Relaxed crystal structures

Cs2MnVF6 (Fm-3m), relaxed in r2SCAN+U:
{"group": "Fm-3m", "cell": {"a": 8.609}, "sites": [["Cs", "8c", 0.25, 0.25, 0.25], ["V", "4a", 0, 0, 0], ["Mn", "4b", 0.5, 0.5, 0.5], ["F", "24e", 0.2484, 0, 0]]}

Cs2NiVF6 (Fm-3m), relaxed in r2SCAN+U:
{"group": "Fm-3m", "cell": {"a": 8.465}, "sites": [["Cs", "8c", 0.25, 0.25, 0.25], ["V", "4a", 0, 0, 0], ["Ni", "4b", 0.5, 0.5, 0.5], ["F", "24e", 0.2548, 0, 0]]}

VF2 (Pa-3), relaxed in r2SCAN+U:
{"group": "Pa-3", "cell": {"a": 5.145}, "sites": [["V", "4a", 0, 0, 0], ["F", "8c", 0.3428, 0.3428, 0.3428]]}

CsCrVF5 (Imma), relaxed in r2SCAN+U:
{"group": "Imma", "cell": {"a": 6.364, "b": 7.718, "c": 10.668}, "sites": [["Cs", "4e", 0, 0.25, 0.6169], ["V", "4a", 0, 0, 0], ["Cr", "4c", 0.25, 0.25, 0.25], ["F", "4e", 0, 0.25, 0.9231], ["F", "16j", 0.2389, 0.0735, 0.1225]]}

MgVF4 (I41md), relaxed in r2SCAN+U:
{"group": "I4_1md", "cell": {"a": 6.674, "c": 6.297}, "sites": [["V", "4a", 0, 0, 0], ["Mg", "4a", 0, 0, 0.5018], ["F", "8b", 0, 0.1919, 0.2603], ["F", "8b", 0, 0.1984, 0.7401]]}

CsAlVF6 (Imma), relaxed in r2SCAN+U:
{"group": "Imma", "cell": {"a": 7.109, "b": 7.396, "c": 10.162}, "sites": [["Cs", "4e", 0, 0.25, 0.6157], ["V", "4a", 0, 0, 0], ["Al", "4c", 0.25, 0.25, 0.25], ["F", "4e", 0, 0.25, 0.9103], ["F", "4e", 0, 0.25, 0.289], ["F", "16j", 0.2164, 0.078, 0.1277]]}
